Relaxed structures: P63/m Si3N4(10-10) on P63/mmc BN(0001)

3 cells of Si3N4(10-10) on 12 of BN(0001), with [1-210] along [1-210]; the film is strained by −0.5% and −1.2% in the plane and +0.7% along its normal. The learned potential PET-MAD placed the film on the substrate, for up to three pairs of terminations. DFT then relaxed up to 6 Å on each side of the interface, with the rest of the substrate held and the rest of the film rigid, and the same atoms of each slab alone.

The strained slab of P63/m Si3N4(10-10) alone (72 N and 54 Si atoms), relaxed in r2SCAN+rVV10:
126
Lattice="-3.7534 -6.5011 0 7.5069 -4.3341 0 0 0 32" pbc="T T F"
N 1.979 -8.176 7.077
N -0.535 -6.711 7.087
N -3.003 -5.286 7.087
N 6.811 -5.502 7.165
Si -1.363 -5.295 7.223
N 4.311 -4.136 7.172
N 1.877 -2.654 7.165
Si 3.548 -8.345 7.653
Si 1.047 -6.901 7.653
N -0.578 -3.935 7.657
N 4.379 -6.915 7.803
N 1.87 -5.466 7.803
Si 3.614 -5.343 8.002
Si 1.159 -3.861 7.974
Si 4.984 -2.97 8.034
Si -1.382 -2.393 7.974
Si 2.445 -1.479 8.098
Si 0.039 -0.089 8.099
N 2.79 -9.678 9.023
N 0.272 -8.224 9.023
N -2.345 -6.996 9.136
N 3.803 -5.015 9.716
N 1.284 -3.592 9.703
N -1.212 -2.152 9.703
Si 5.087 -5.691 10.615
Si 2.576 -4.242 10.615
Si 0.081 -2.794 10.616
Si 2.829 -9.602 10.837
Si 0.318 -8.152 10.837
Si -2.199 -6.743 10.851
N 1.993 -8.15 11.276
N -0.516 -6.709 11.287
N -3.011 -5.269 11.287
N 5.798 -4.453 11.58
N 3.291 -3.005 11.58
N 0.781 -1.579 11.612
N 4.41 -6.854 11.677
N 1.909 -5.41 11.677
N -0.594 -3.965 11.677
Si 2.755 -6.833 12.115
Si 0.253 -5.388 12.115
Si -2.25 -3.944 12.115
Si 5.664 -4.674 13.312
Si 3.162 -3.229 13.312
Si 0.659 -1.785 13.312
N 2.648 -7.014 13.83
N 0.146 -5.569 13.83
N 4.016 -4.64 13.821
N -2.357 -4.125 13.83
N 1.513 -3.195 13.821
N -0.989 -1.75 13.821
N 2.695 -9.817 14.03
N 0.193 -8.372 14.03
N -2.309 -6.928 14.03
Si 1.854 -8.385 14.499
Si -0.648 -6.94 14.499
Si -3.151 -5.495 14.499
Si 3.332 -5.826 14.872
Si 0.83 -4.382 14.872
Si -1.673 -2.937 14.872
N 4.602 -6.515 15.826
N 2.1 -5.07 15.826
N -0.402 -3.626 15.826
N 1.938 -8.245 16.224
N -0.565 -6.8 16.224
N -3.067 -5.355 16.224
Si 3.21 -8.93 17.179
Si 0.707 -7.486 17.179
Si -1.795 -6.041 17.179
Si 4.687 -6.373 17.551
Si 2.184 -4.928 17.551
Si -0.318 -3.483 17.551
N 3.846 -4.938 18.017
N 1.344 -3.493 18.017
N -1.158 -2.048 18.017
N 2.527 -10.117 18.233
N 0.025 -8.672 18.233
N 3.893 -7.743 18.222
N -2.477 -7.227 18.233
N 1.391 -6.298 18.222
N -1.111 -4.853 18.222
Si 4.632 -3.583 18.741
Si 2.129 -2.138 18.741
Si -0.373 -0.693 18.741
Si 3.787 -7.925 19.937
Si 1.285 -6.48 19.937
Si -1.217 -5.035 19.937
N 2.139 -7.892 20.427
N -0.364 -6.447 20.427
N -2.866 -5.002 20.427
N 4.518 -3.774 20.463
N 2.015 -2.329 20.463
N -0.487 -0.884 20.463
N 4.565 -6.58 20.685
N 2.062 -5.136 20.685
N -0.44 -3.691 20.685
Si 3.725 -5.146 21.14
Si 1.223 -3.701 21.14
Si -1.279 -2.256 21.14
Si 1.46 -9.069 21.476
Si -1.043 -7.624 21.476
Si -3.545 -6.18 21.476
N 2.747 -9.73 22.42
N 0.244 -8.285 22.42
N -2.258 -6.84 22.42
N 3.79 -5.036 22.882
N 1.288 -3.591 22.882
N -1.215 -2.147 22.882
Si 5.193 -5.496 23.842
Si 2.691 -4.051 23.842
Si 0.189 -2.607 23.842
Si 2.772 -9.687 24.171
Si 0.27 -8.242 24.171
Si -2.233 -6.798 24.171
N 1.988 -8.155 24.569
N -0.515 -6.71 24.569
N -3.017 -5.266 24.569
Si 2.794 -6.762 24.748
Si 0.291 -5.318 24.748
Si -2.211 -3.873 24.748
N 4.44 -6.799 24.857
N 1.938 -5.354 24.857
N 5.803 -4.436 24.902
N -0.565 -3.91 24.857
N 3.301 -2.991 24.902
N 0.799 -1.547 24.902
